Relaxed structures: Cmcm TiSi2(010) on P63/mmc C(0001)

5 cells of TiSi2(010) on 12 of C(0001), with [10-1] along [11-20]; the film is strained by +2.0% and −2.1% in the plane and +0.1% along its normal. The learned potential PET-MAD placed the film on the substrate, for up to three pairs of terminations. DFT then relaxed up to 6 Å on each side of the interface, with the rest of the substrate held and the rest of the film rigid, and the same atoms of each slab alone.

The interface (96 C, 40 Si and 20 Ti atoms), relaxed in r2SCAN+rVV10:
156
Lattice="4.912 0 0 -2.456 12.7617 0 0 0 38.4" pbc="T T F"
C -0.019 1.413 7.08
C 2.437 1.413 7.08
C 1.209 2.122 7.08
C 3.665 2.122 7.08
C 1.209 3.541 7.08
C 3.665 3.541 7.08
C -0.019 4.249 7.08
C 2.437 4.249 7.08
C -0.019 5.668 7.08
C 2.437 5.668 7.08
C 1.209 6.376 7.08
C 3.665 6.376 7.08
C -1.247 7.794 7.08
C 1.209 7.794 7.08
C -0.019 8.503 7.08
C 2.437 8.503 7.08
C -0.019 9.921 7.08
C 2.437 9.921 7.08
C -1.247 10.63 7.08
C 1.209 10.63 7.08
C -1.247 12.048 7.08
C 1.209 12.048 7.08
C -0.019 12.757 7.08
C 2.437 12.757 7.08
C 1.222 0.707 10.584
C 3.678 0.707 10.584
C 1.222 2.125 10.584
C 3.678 2.125 10.584
C -0.006 2.834 10.584
C 2.45 2.834 10.584
C -0.006 4.252 10.584
C 2.45 4.252 10.584
C 1.222 4.961 10.584
C 3.678 4.961 10.584
C 1.222 6.379 10.584
C 3.678 6.379 10.584
C -0.006 7.088 10.584
C 2.45 7.088 10.584
C -0.006 8.506 10.584
C 2.45 8.506 10.584
C -1.234 9.214 10.584
C 1.222 9.214 10.584
C -1.234 10.633 10.584
C 1.222 10.633 10.584
C -0.006 11.341 10.584
C 2.45 11.341 10.584
C -0.006 12.76 10.584
C 2.45 12.76 10.584
C 0.152 1.327 13.917
C 2.609 1.328 13.923
C 1.379 2.034 13.924
C 3.837 2.034 13.918
C 1.383 3.455 13.925
C 3.837 3.453 13.92
C 0.153 4.16 13.92
C 2.61 4.162 13.917
C 0.154 5.58 13.907
C 2.612 5.581 13.911
C -1.074 6.29 13.902
C 1.383 6.286 13.908
C -1.068 7.71 13.902
C 1.386 7.705 13.905
C 0.16 8.416 13.904
C 2.612 8.414 13.903
C 0.155 9.836 13.909
C 2.612 9.835 13.905
C -1.074 10.543 13.907
C 1.383 10.542 13.909
C -1.074 11.962 13.915
C 1.383 11.962 13.914
C -2.302 12.67 13.917
C 0.154 12.669 13.915
C 4.092 0.707 17.128
C -0.815 6.364 17.13
C 4.097 2.112 17.197
C -0.815 4.96 17.198
C 0.404 7.073 17.236
C 0.414 8.498 17.23
C 2.869 8.501 17.239
C -0.814 9.215 17.214
C 1.64 9.204 17.208
C -0.819 10.627 17.211
C 1.635 10.616 17.212
C -2.049 11.332 17.242
C 0.407 11.332 17.232
C 0.418 12.757 17.242
C 1.637 0.705 17.277
C 0.405 2.827 17.307
C 2.876 2.829 17.305
C 0.406 4.244 17.306
C 2.879 4.245 17.307
C 1.642 6.367 17.272
C 2.878 7.074 17.25
C -2.056 12.76 17.252
C 1.643 2.111 17.356
C 1.641 4.96 17.353
Ti 4.104 3.547 19.349
Ti 1.647 1.022 19.618
Ti 1.654 6.065 19.616
Ti -0.818 8.639 19.589
Ti 1.658 11.216 19.585
Si 4.104 1 20.18
Si 1.648 3.544 20.234
Si -0.803 6.091 20.178
Si 1.642 8.659 20.18
Si -0.801 11.193 20.182
Si 2.873 7.364 21.738
Si -2.029 12.489 21.739
Si 2.886 2.261 21.766
Si 0.413 4.829 21.766
Si 0.422 9.926 21.766
Ti 0.418 2.273 22.373
Ti 2.882 4.817 22.373
Ti 0.415 7.368 22.378
Ti 2.878 9.926 22.37
Ti 0.43 12.484 22.379
Si 1.656 0.991 24.359
Si 4.112 0.996 24.367
Si 1.651 3.545 24.366
Si 4.107 3.546 24.356
Si -0.81 6.095 24.366
Si 1.647 6.099 24.359
Si -0.808 8.649 24.35
Si 1.65 8.648 24.363
Si -0.804 11.204 24.363
Si 1.655 11.204 24.351
Ti 2.879 2.269 26.337
Ti 0.423 4.822 26.337
Ti 2.879 7.374 26.337
Ti 0.424 9.926 26.337
Ti -2.033 12.479 26.337
Si 0.425 2.268 26.954
Si 2.88 4.821 26.954
Si 0.424 7.373 26.954
Si 2.88 9.925 26.954
Si 0.425 12.478 26.954
Si 1.651 0.994 28.574
Si 4.107 3.547 28.574
Si 1.651 6.099 28.574
Si -0.805 8.651 28.574
Si 1.651 11.204 28.574
Ti 4.108 0.992 29.061
Ti 1.652 3.544 29.061
Ti -0.804 6.096 29.061
Ti 1.652 8.649 29.061
Ti -0.804 11.201 29.061
Si 0.426 2.266 31.092
Si 2.879 2.27 31.077
Si 0.423 4.823 31.077
Si 2.882 4.818 31.092
Si 0.426 7.371 31.092
Si 2.879 7.375 31.077
Si 0.423 9.927 31.077
Si 2.882 9.923 31.092
Si -2.033 12.48 31.077
Si 0.426 12.475 31.092

The strained slab of Cmcm TiSi2(010) alone (40 Si and 20 Ti atoms), relaxed in r2SCAN+rVV10:
60
Lattice="4.912 0 0 -2.456 12.7617 0 0 0 25.6" pbc="T T F"
Si 4.345 1.001 6.595
Si -0.531 6.093 6.713
Ti 1.891 0.997 7.046
Ti -0.542 3.537 7.005
Ti 1.923 6.101 7.067
Ti -0.515 8.612 7.068
Ti 1.868 11.261 7.052
Si 1.934 8.654 7.439
Si -0.58 11.211 7.447
Si 1.913 3.545 7.514
Si 3.267 2.159 8.905
Si 0.568 4.919 8.923
Si 3.257 7.283 8.928
Si -1.915 12.592 8.911
Si 0.678 9.932 9.047
Ti 0.751 2.327 9.718
Ti 3.077 4.771 9.711
Ti 0.754 7.403 9.722
Ti -1.778 9.933 9.683
Ti 0.593 12.45 9.727
Si 1.904 1.001 11.685
Si 4.36 0.997 11.68
Si -0.549 3.548 11.67
Si 1.908 3.548 11.697
Si -0.546 6.1 11.681
Si 1.909 6.095 11.683
Si 1.919 8.649 11.695
Si -0.54 8.651 11.673
Si -0.562 11.211 11.696
Si 1.897 11.208 11.672
Ti 3.135 2.272 13.687
Ti 0.679 4.825 13.687
Ti 3.135 7.377 13.687
Ti 0.679 9.93 13.687
Ti -1.777 12.482 13.687
Si 0.68 2.272 14.303
Si 3.136 4.824 14.303
Si 0.68 7.377 14.303
Si -1.776 9.929 14.303
Si 0.68 12.481 14.303
Si 1.906 0.998 15.924
Si -0.55 3.55 15.924
Si 1.906 6.102 15.924
Si -0.55 8.655 15.924
Si 1.906 11.207 15.924
Ti 4.363 0.995 16.411
Ti 1.907 3.547 16.411
Ti -0.549 6.1 16.411
Ti 1.907 8.652 16.411
Ti -0.549 11.204 16.411
Si 0.681 2.269 18.442
Si 3.135 2.274 18.427
Si 0.678 4.826 18.427
Si 3.137 4.822 18.442
Si 0.681 7.374 18.442
Si 3.135 7.378 18.427
Si -1.775 9.926 18.442
Si 0.678 9.931 18.427
Si -1.778 12.483 18.427
Si 0.681 12.479 18.442

The interface (96 C, 40 Si and 20 Ti atoms), relaxed in r2SCAN+rVV10:
156
Lattice="4.912 0 0 -2.456 12.7617 0 0 0 40.32" pbc="T T F"
C -0.019 1.413 7.092
C 2.437 1.413 7.092
C 1.209 2.122 7.092
C 3.665 2.122 7.092
C 1.209 3.541 7.092
C 3.665 3.541 7.092
C -0.019 4.249 7.092
C 2.437 4.249 7.092
C -0.019 5.668 7.092
C 2.437 5.668 7.092
C 1.209 6.376 7.092
C 3.665 6.376 7.092
C -1.247 7.794 7.092
C 1.209 7.794 7.092
C -0.019 8.503 7.092
C 2.437 8.503 7.092
C -0.019 9.921 7.092
C 2.437 9.921 7.092
C -1.247 10.63 7.092
C 1.209 10.63 7.092
C -1.247 12.048 7.092
C 1.209 12.048 7.092
C -0.019 12.757 7.092
C 2.437 12.757 7.092
C 1.222 0.707 10.596
C 3.678 0.707 10.596
C 1.222 2.125 10.596
C 3.678 2.125 10.596
C -0.006 2.834 10.596
C 2.45 2.834 10.596
C -0.006 4.252 10.596
C 2.45 4.252 10.596
C 1.222 4.961 10.596
C 3.678 4.961 10.596
C 1.222 6.379 10.596
C 3.678 6.379 10.596
C -0.006 7.088 10.596
C 2.45 7.088 10.596
C -0.006 8.506 10.596
C 2.45 8.506 10.596
C -1.234 9.214 10.596
C 1.222 9.214 10.596
C -1.234 10.633 10.596
C 1.222 10.633 10.596
C -0.006 11.341 10.596
C 2.45 11.341 10.596
C -0.006 12.76 10.596
C 2.45 12.76 10.596
C 0.068 1.352 13.92
C 2.524 1.35 13.919
C 1.296 2.058 13.914
C 3.751 2.058 13.916
C 1.294 3.478 13.905
C 3.752 3.478 13.906
C 0.066 4.186 13.903
C 2.523 4.183 13.904
C 0.067 5.606 13.902
C 2.523 5.603 13.903
C -1.162 6.312 13.905
C 1.295 6.312 13.905
C -1.161 7.732 13.912
C 1.294 7.732 13.913
C 0.066 8.44 13.918
C 2.522 8.439 13.918
C 0.067 9.86 13.927
C 2.522 9.859 13.927
C -1.162 10.565 13.93
C 1.294 10.568 13.928
C -1.16 11.985 13.93
C 1.297 11.987 13.929
C -2.387 12.694 13.928
C 0.067 12.692 13.928
C 1.373 2.159 17.249
C 3.827 2.16 17.248
C 0.144 2.867 17.24
C 2.6 2.867 17.236
C 0.146 4.288 17.225
C 2.603 4.285 17.223
C 1.376 4.994 17.22
C 3.829 4.997 17.22
C -1.082 6.416 17.232
C 1.374 6.413 17.232
C 0.147 7.123 17.247
C 2.602 7.123 17.244
C 0.143 0.034 17.293
C 2.6 0.033 17.289
C 1.371 0.741 17.279
C 3.828 0.742 17.28
C 0.144 8.543 17.274
C 2.601 8.542 17.269
C -1.084 9.25 17.282
C 1.373 9.25 17.283
C -1.084 10.668 17.3
C 1.374 10.668 17.299
C 0.145 11.375 17.302
C 2.601 11.377 17.305
Si 4.671 0.78 20.643
Si 2.222 3.337 20.633
Si 2.22 8.445 20.631
Si -0.239 10.996 20.64
Si -0.243 5.89 20.653
Ti 2.215 0.784 21.101
Ti -0.235 3.334 21.095
Ti 2.214 5.893 21.099
Ti -0.237 8.444 21.098
Ti 2.217 10.995 21.1
Si 0.989 2.061 23.073
Si 3.446 2.061 23.067
Si 0.989 4.614 23.065
Si 3.445 4.614 23.07
Si 0.989 7.167 23.073
Si 3.445 7.167 23.067
Si -1.466 9.719 23.072
Si 0.99 9.718 23.067
Si -1.468 12.271 23.068
Si 0.988 12.27 23.074
Ti 4.673 0.785 25.064
Ti 2.217 3.338 25.062
Ti -0.239 5.89 25.063
Ti 2.217 8.443 25.064
Ti -0.239 10.995 25.065
Si 2.217 0.785 25.658
Si -0.239 3.338 25.658
Si 2.217 5.89 25.658
Si -0.239 8.442 25.658
Si 2.217 10.995 25.658
Si 0.991 2.062 27.243
Si 3.447 4.614 27.243
Si 0.991 7.166 27.243
Si -1.465 9.719 27.243
Si 0.991 12.271 27.243
Ti 3.447 2.06 27.81
Ti 0.991 4.613 27.81
Ti 3.447 7.165 27.81
Ti 0.991 9.717 27.81
Ti -1.465 12.27 27.81
Si 2.221 0.789 29.821
Si 4.677 0.787 29.811
Si -0.235 3.342 29.821
Si 2.221 3.339 29.811
Si -0.235 5.891 29.811
Si 2.221 5.894 29.821
Si -0.235 8.446 29.821
Si 2.221 8.444 29.811
Si -0.235 10.996 29.811
Si 2.221 10.999 29.821
Ti 0.987 2.059 31.779
Ti 3.443 4.612 31.779
Ti 0.987 7.164 31.779
Ti -1.469 9.716 31.779
Ti 0.987 12.269 31.779
Si 3.443 2.058 32.378
Si 0.987 4.611 32.378
Si 3.443 7.163 32.378
Si 0.987 9.715 32.378
Si -1.469 12.268 32.378

The strained slab of Cmcm TiSi2(010) alone (40 Si and 20 Ti atoms), relaxed in r2SCAN+rVV10:
60
Lattice="4.912 0 0 -2.456 12.7617 0 0 0 25.6" pbc="T T F"
Si 4.71 0.793 6.974
Si 2.254 3.346 6.974
Si -0.202 5.898 6.974
Si 2.254 8.45 6.974
Si -0.202 11.003 6.974
Ti 2.254 0.793 7.447
Ti -0.202 3.346 7.447
Ti 2.254 5.898 7.447
Ti -0.202 8.451 7.447
Ti 2.254 11.003 7.447
Si 1.026 2.07 9.422
Si 3.482 2.07 9.418
Si 1.026 4.622 9.418
Si 3.482 4.622 9.422
Si 1.026 7.175 9.422
Si 3.482 7.175 9.418
Si -1.43 9.727 9.422
Si 1.026 9.727 9.418
Si -1.43 12.28 9.418
Si 1.026 12.279 9.422
Ti 4.71 0.794 11.415
Ti 2.254 3.346 11.415
Ti -0.202 5.899 11.415
Ti 2.254 8.451 11.415
Ti -0.202 11.003 11.415
Si 2.254 0.794 12.012
Si -0.202 3.346 12.012
Si 2.254 5.899 12.012
Si -0.202 8.451 12.012
Si 2.254 11.003 12.012
Si 1.027 2.07 13.597
Si 3.483 4.622 13.597
Si 1.027 7.175 13.597
Si -1.429 9.727 13.597
Si 1.027 12.28 13.597
Ti 3.483 2.069 14.163
Ti 1.028 4.621 14.163
Ti 3.483 7.174 14.163
Ti 1.028 9.726 14.163
Ti -1.428 12.278 14.163
Si 2.258 0.798 16.175
Si 4.714 0.795 16.164
Si 2.258 3.348 16.164
Si -0.198 3.35 16.175
Si -0.198 5.9 16.164
Si 2.258 5.902 16.175
Si -0.198 8.455 16.175
Si 2.258 8.452 16.164
Si -0.198 11.005 16.164
Si 2.258 11.007 16.175
Ti 1.024 2.068 18.133
Ti 3.48 4.62 18.133
Ti 1.024 7.173 18.133
Ti -1.432 9.725 18.133
Ti 1.024 12.277 18.133
Si 3.48 2.067 18.732
Si 1.024 4.619 18.732
Si 3.48 7.171 18.732
Si 1.024 9.724 18.732
Si -1.432 12.276 18.732

The interface (96 C, 40 Si and 20 Ti atoms), relaxed in r2SCAN+rVV10:
156
Lattice="4.912 0 0 -2.456 12.7617 0 0 0 38.4" pbc="T T F"
C -0.019 1.413 6.564
C 2.437 1.413 6.564
C 1.209 2.122 6.564
C 3.665 2.122 6.564
C 1.209 3.541 6.564
C 3.665 3.541 6.564
C -0.019 4.249 6.564
C 2.437 4.249 6.564
C -0.019 5.668 6.564
C 2.437 5.668 6.564
C 1.209 6.376 6.564
C 3.665 6.376 6.564
C -1.247 7.794 6.564
C 1.209 7.794 6.564
C -0.019 8.503 6.564
C 2.437 8.503 6.564
C -0.019 9.921 6.564
C 2.437 9.921 6.564
C -1.247 10.63 6.564
C 1.209 10.63 6.564
C -1.247 12.048 6.564
C 1.209 12.048 6.564
C -0.019 12.757 6.564
C 2.437 12.757 6.564
C 1.222 0.707 10.068
C 3.678 0.707 10.068
C 1.222 2.125 10.067
C 3.678 2.125 10.067
C -0.006 2.834 10.068
C 2.45 2.834 10.068
C -0.006 4.252 10.067
C 2.45 4.252 10.067
C 1.222 4.961 10.068
C 3.678 4.961 10.068
C 1.222 6.379 10.067
C 3.678 6.379 10.067
C -0.006 7.088 10.068
C 2.45 7.088 10.068
C -0.006 8.506 10.067
C 2.45 8.506 10.067
C -1.234 9.214 10.068
C 1.222 9.214 10.068
C -1.234 10.633 10.067
C 1.222 10.633 10.067
C -0.006 11.341 10.068
C 2.45 11.341 10.068
C -0.006 12.76 10.067
C 2.45 12.76 10.067
C 0.04 1.377 13.437
C 2.497 1.381 13.436
C 1.267 2.086 13.437
C 3.725 2.087 13.436
C 1.262 3.506 13.436
C 3.717 3.507 13.436
C 0.034 4.212 13.435
C 2.489 4.213 13.435
C 0.034 5.633 13.43
C 2.491 5.633 13.429
C -1.194 6.34 13.43
C 1.262 6.339 13.429
C -1.189 7.76 13.43
C 1.265 7.76 13.429
C 0.038 8.469 13.429
C 2.493 8.466 13.429
C 0.039 9.889 13.43
C 2.496 9.886 13.43
C -1.19 10.594 13.431
C 1.268 10.594 13.432
C -1.192 12.014 13.434
C 1.261 12.014 13.436
C -2.423 12.718 13.436
C 0.034 12.723 13.437
C 2.402 0.013 16.811
C 4.855 0.014 16.808
C 1.172 0.718 16.812
C 3.627 0.723 16.812
C 1.171 2.139 16.812
C 3.627 2.144 16.812
C -0.057 2.848 16.812
C 2.397 2.847 16.808
C -0.059 4.268 16.802
C 2.398 4.268 16.801
C 1.168 4.976 16.795
C 3.625 4.976 16.797
C 1.168 6.396 16.785
C 3.622 6.397 16.788
C -0.062 7.103 16.784
C 2.394 7.105 16.784
C -0.06 8.523 16.784
C 2.394 8.524 16.784
C -1.289 9.23 16.786
C 1.165 9.233 16.786
C -1.285 10.649 16.794
C 1.171 10.653 16.794
C -0.059 11.355 16.801
C 2.399 11.356 16.799
Si 1.75 1.392 20.477
Si 4.207 1.391 20.478
Si -0.702 3.945 20.476
Si 1.753 3.946 20.481
Si -0.704 6.498 20.473
Si 1.752 6.498 20.483
Si -0.705 9.049 20.472
Si 1.753 9.049 20.481
Si -0.703 11.604 20.477
Si 1.754 11.603 20.483
Ti 0.525 0.117 22.572
Ti 2.981 2.669 22.57
Ti 0.524 5.221 22.57
Ti 2.981 7.774 22.571
Ti 0.524 10.326 22.57
Si 2.981 0.117 23.02
Si 0.525 2.669 23.02
Si 2.98 5.222 23.021
Si 0.525 7.774 23.02
Si -1.932 10.326 23.021
Si 1.753 1.393 24.669
Si -0.703 3.945 24.669
Si 1.752 6.497 24.669
Si -0.703 9.05 24.669
Si 1.753 11.602 24.669
Ti 4.209 1.393 25.298
Ti 1.753 3.945 25.298
Ti -0.703 6.497 25.298
Ti 1.753 9.05 25.298
Ti -0.703 11.602 25.298
Si 0.525 0.115 27.282
Si 2.981 0.119 27.283
Si 0.525 2.671 27.283
Si 2.981 2.667 27.282
Si 0.526 5.22 27.282
Si 2.981 5.223 27.283
Si 0.524 7.776 27.283
Si 2.982 7.772 27.282
Si -1.931 10.328 27.283
Si 0.526 10.325 27.282
Ti 1.75 1.391 29.239
Ti -0.706 3.944 29.239
Ti 1.75 6.496 29.239
Ti -0.706 9.049 29.239
Ti 1.75 11.601 29.239
Si 4.206 1.39 29.909
Si 1.75 3.943 29.909
Si -0.706 6.495 29.909
Si 1.75 9.047 29.909
Si -0.706 11.6 29.909
Si 0.518 0.114 31.641
Si 2.974 2.667 31.641
Si 0.518 5.219 31.641
Si 2.974 7.771 31.641
Si 0.518 10.323 31.641
Ti 2.977 0.113 31.817
Ti 0.521 2.666 31.817
Ti 2.977 5.218 31.817
Ti 0.521 7.77 31.817
Ti -1.935 10.323 31.817

The strained slab of Cmcm TiSi2(010) alone (40 Si and 20 Ti atoms), relaxed in r2SCAN+rVV10:
60
Lattice="4.912 0 0 -2.456 12.7617 0 0 0 25.6" pbc="T T F"
Si 1.754 1.395 7.1
Si 4.21 1.395 7.111
Si -0.702 3.947 7.1
Si 1.754 3.947 7.111
Si -0.702 6.5 7.112
Si 1.753 6.5 7.1
Si -0.702 9.052 7.1
Si 1.754 9.052 7.112
Si -0.703 11.604 7.111
Si 1.754 11.604 7.1
Ti 0.526 0.119 9.196
Ti 2.982 2.671 9.196
Ti 0.526 5.223 9.196
Ti 2.982 7.776 9.195
Ti 0.526 10.328 9.195
Si 2.981 0.119 9.64
Si 0.526 2.671 9.64
Si 2.982 5.223 9.64
Si 0.526 7.776 9.64
Si -1.93 10.328 9.64
Si 1.754 1.395 11.289
Si -0.702 3.947 11.289
Si 1.754 6.5 11.289
Si -0.702 9.052 11.289
Si 1.754 11.604 11.289
Ti 4.21 1.395 11.916
Ti 1.754 3.947 11.916
Ti -0.702 6.5 11.916
Ti 1.754 9.052 11.916
Ti -0.702 11.604 11.916
Si 0.527 0.118 13.9
Si 2.982 0.121 13.902
Si 0.526 2.674 13.902
Si 2.983 2.67 13.9
Si 0.527 5.222 13.9
Si 2.982 5.226 13.902
Si 0.526 7.778 13.902
Si 2.983 7.775 13.9
Si -1.93 10.331 13.902
Si 0.527 10.327 13.9
Ti 1.751 1.394 15.857
Ti -0.705 3.946 15.857
Ti 1.751 6.499 15.857
Ti -0.705 9.051 15.857
Ti 1.751 11.603 15.857
Si 4.207 1.393 16.528
Si 1.751 3.945 16.528
Si -0.705 6.497 16.528
Si 1.751 9.05 16.528
Si -0.705 11.602 16.528
Si 0.519 0.117 18.259
Si 2.975 2.669 18.259
Si 0.519 5.221 18.259
Si 2.975 7.774 18.259
Si 0.519 10.326 18.259
Ti 2.978 0.116 18.436
Ti 0.522 2.668 18.436
Ti 2.978 5.221 18.436
Ti 0.522 7.773 18.436
Ti -1.934 10.325 18.436
